Relaxed structures: P63/mmc Mg(0001) on R-3m Bi2Te2Se(0001)

13 cells of Mg(0001) on 7 of Bi2Te2Se(0001), with [2-750] along [41-50]; the film is strained by +0.6% and +0.6% in the plane and −0.1% along its normal. The learned potential PET-MAD placed the film on the substrate, for up to three pairs of terminations. DFT then relaxed up to 6 Å on each side of the interface, with the rest of the substrate held and the rest of the film rigid, and the same atoms of each slab alone.

The interface (Bi42Mg65Se21Te42), relaxed in r2SCAN+rVV10:
170
Lattice="-2.1532 11.1881 0 -8.6126 -7.4588 0 0 0 56" pbc="T T F"
Te -6.451 -3.725 7.579
Te -8.604 0.005 7.579
Te -4.298 0.005 7.579
Te -10.757 3.734 7.579
Te -6.451 3.734 7.579
Te -2.145 3.734 7.579
Te -4.298 7.463 7.579
Bi -8.606 -2.481 9.334
Bi -4.3 -2.481 9.334
Bi -6.453 1.248 9.334
Bi -2.147 1.248 9.334
Bi -8.606 4.977 9.334
Bi -4.3 4.977 9.334
Bi -2.147 8.707 9.334
Se -8.608 -4.969 11.185
Se -6.455 -1.24 11.185
Se -2.148 -1.24 11.185
Se -8.608 2.49 11.185
Se -4.302 2.49 11.185
Se -6.455 6.219 11.185
Se -2.148 6.219 11.185
Bi -6.46 -3.729 13.021
Bi -8.613 0 13.021
Bi -4.306 0 13.021
Bi 0 0 13.021
Bi -6.46 3.729 13.021
Bi -2.153 3.729 13.021
Bi -4.306 7.459 13.021
Te -8.613 -2.486 14.78
Te -4.306 -2.486 14.78
Te -6.46 1.243 14.78
Te -2.153 1.243 14.78
Te -8.613 4.973 14.78
Te -4.306 4.973 14.78
Te -2.153 8.702 14.78
Te -8.613 -4.973 17.884
Te -6.46 -1.243 17.884
Te -2.153 -1.243 17.884
Te -8.613 2.486 17.884
Te -4.306 2.486 17.884
Te -6.46 6.216 17.884
Te -2.153 6.216 17.884
Bi -6.46 -3.729 19.643
Bi -8.613 0 19.643
Bi -4.306 0 19.643
Bi 0 0 19.643
Bi -6.46 3.729 19.643
Bi -2.153 3.729 19.643
Bi -4.306 7.459 19.643
Se -8.613 -2.486 21.49
Se -4.306 -2.486 21.49
Se -6.46 1.243 21.49
Se -2.153 1.243 21.49
Se -8.613 4.973 21.49
Se -4.306 4.973 21.49
Se -2.153 8.702 21.49
Bi -8.613 -4.973 23.336
Bi -6.46 -1.243 23.336
Bi -2.153 -1.243 23.336
Bi -8.613 2.486 23.336
Bi -4.306 2.486 23.336
Bi -6.46 6.216 23.336
Bi -2.153 6.216 23.336
Te -6.46 -3.729 25.095
Te -8.613 0 25.095
Te -4.306 0 25.095
Te 0 0 25.095
Te -6.46 3.729 25.095
Te -2.153 3.729 25.095
Te -4.306 7.459 25.095
Te -8.613 -2.486 28.199
Te -4.306 -2.486 28.199
Te -6.46 1.243 28.199
Te -2.153 1.243 28.199
Te -8.613 4.973 28.199
Te -4.306 4.973 28.199
Te -2.153 8.702 28.199
Bi -8.613 -4.973 29.958
Bi -6.46 -1.243 29.958
Bi -2.153 -1.243 29.958
Bi -8.613 2.486 29.958
Bi -4.306 2.486 29.958
Bi -6.46 6.216 29.958
Bi -2.153 6.216 29.958
Se -6.449 -3.703 31.841
Se -8.655 -0.029 31.836
Se -4.269 -0.017 31.839
Se -2.167 3.726 31.844
Se -6.477 3.773 31.843
Se -4.312 7.47 31.817
Se -2.15 11.172 31.839
Bi -4.282 -2.463 33.597
Bi -6.462 1.235 33.572
Bi -2.103 1.232 33.646
Bi -8.639 5.012 33.644
Bi -4.346 4.999 33.596
Bi -2.166 8.661 33.593
Bi -8.653 -2.511 33.663
Te -6.463 -1.24 35.409
Te -8.627 2.485 35.372
Te -4.319 2.497 35.359
Te -6.489 6.246 35.515
Te -2.143 -1.24 35.553
Te -2.183 6.215 35.551
Te -8.635 -4.949 35.674
Mg -5.317 -3.3 38.125
Mg -4.303 7.607 38.068
Mg -2.48 10.208 38.13
Mg -7.111 -5.883 38.184
Mg -8.454 -2.997 38.154
Mg -3.515 -0.7 38.188
Mg -6.646 -0.408 38.233
Mg -9.757 -0.116 38.174
Mg -1.681 1.875 38.181
Mg -4.816 2.153 38.229
Mg -7.943 2.449 38.23
Mg -2.98 4.729 38.158
Mg -6.117 4.997 38.206
Mg -3.658 -2.529 40.726
Mg -1.839 0.058 40.749
Mg -1.336 5.515 40.747
Mg -4.478 5.81 40.74
Mg -2.675 8.384 40.726
Mg -8.627 -4.816 40.757
Mg -6.796 -2.24 40.755
Mg -4.98 0.346 40.788
Mg -8.13 0.638 40.79
Mg -3.16 2.936 40.771
Mg -6.302 3.218 40.796
Mg -9.459 3.502 40.767
Mg -7.627 6.086 40.754
Mg -7.132 -5.866 43.355
Mg -5.31 -3.284 43.355
Mg -8.457 -2.997 43.355
Mg -3.488 -0.702 43.355
Mg -6.635 -0.415 43.355
Mg -9.782 -0.128 43.355
Mg -1.666 1.88 43.355
Mg -4.813 2.167 43.355
Mg -7.96 2.454 43.355
Mg -2.991 4.749 43.355
Mg -6.138 5.036 43.355
Mg -4.316 7.617 43.355
Mg -2.494 10.199 43.355
Mg -8.621 -4.814 45.946
Mg -3.652 -2.519 45.946
Mg -6.799 -2.233 45.946
Mg -1.83 0.062 45.946
Mg -4.977 0.349 45.946
Mg -8.124 0.636 45.946
Mg -3.155 2.931 45.946
Mg -6.302 3.218 45.946
Mg -9.449 3.505 45.946
Mg -1.333 5.513 45.946
Mg -4.48 5.8 45.946
Mg -7.627 6.087 45.946
Mg -2.658 8.382 45.946
Mg -7.131 -5.865 48.556
Mg -5.309 -3.283 48.556
Mg -8.456 -2.996 48.556
Mg -3.487 -0.701 48.556
Mg -6.634 -0.414 48.556
Mg -9.781 -0.128 48.556
Mg -1.665 1.881 48.556
Mg -4.812 2.167 48.556
Mg -7.959 2.454 48.556
Mg -2.99 4.749 48.556
Mg -6.137 5.036 48.556
Mg -4.315 7.618 48.556
Mg -2.493 10.2 48.556

The strained slab of P63/mmc Mg(0001) alone (Mg65), relaxed in r2SCAN+rVV10:
65
Lattice="-2.1532 11.1881 0 -8.6126 -7.4588 0 0 0 24" pbc="T T F"
Mg -7.131 -5.867 6.802
Mg -5.311 -3.281 6.803
Mg -8.463 -2.999 6.802
Mg -3.489 -0.7 6.801
Mg -6.636 -0.417 6.802
Mg -9.783 -0.129 6.803
Mg -1.664 1.881 6.802
Mg -4.813 2.168 6.802
Mg -7.962 2.452 6.802
Mg -2.994 4.749 6.801
Mg -6.141 5.037 6.802
Mg -4.318 7.618 6.803
Mg -2.495 10.199 6.804
Mg -8.623 -4.814 9.412
Mg -3.655 -2.517 9.412
Mg -6.803 -2.231 9.412
Mg -1.833 0.064 9.412
Mg -4.978 0.351 9.412
Mg -8.128 0.637 9.413
Mg -3.157 2.933 9.412
Mg -6.305 3.22 9.412
Mg -9.45 3.507 9.412
Mg -1.337 5.515 9.412
Mg -4.484 5.801 9.412
Mg -7.63 6.09 9.412
Mg -2.662 8.382 9.412
Mg -7.135 -5.868 11.999
Mg -5.313 -3.286 11.999
Mg -8.46 -2.999 11.999
Mg -3.491 -0.704 11.999
Mg -6.638 -0.418 11.999
Mg -9.785 -0.131 11.999
Mg -1.669 1.877 11.999
Mg -4.816 2.164 11.999
Mg -7.963 2.451 11.999
Mg -2.994 4.746 11.999
Mg -6.141 5.033 11.999
Mg -4.319 7.615 11.999
Mg -2.497 10.197 11.999
Mg -8.624 -4.817 14.59
Mg -3.655 -2.522 14.59
Mg -6.802 -2.235 14.59
Mg -1.833 0.06 14.59
Mg -4.98 0.347 14.59
Mg -8.127 0.634 14.59
Mg -3.158 2.929 14.59
Mg -6.305 3.215 14.59
Mg -9.452 3.502 14.59
Mg -1.337 5.511 14.59
Mg -4.483 5.797 14.59
Mg -7.63 6.084 14.59
Mg -2.662 8.379 14.59
Mg -7.134 -5.867 17.2
Mg -5.312 -3.286 17.2
Mg -8.459 -2.999 17.2
Mg -3.49 -0.704 17.2
Mg -6.637 -0.417 17.2
Mg -9.784 -0.13 17.2
Mg -1.669 1.878 17.2
Mg -4.815 2.165 17.2
Mg -7.962 2.452 17.2
Mg -2.994 4.747 17.2
Mg -6.14 5.034 17.2
Mg -4.319 7.616 17.2
Mg -2.497 10.197 17.2
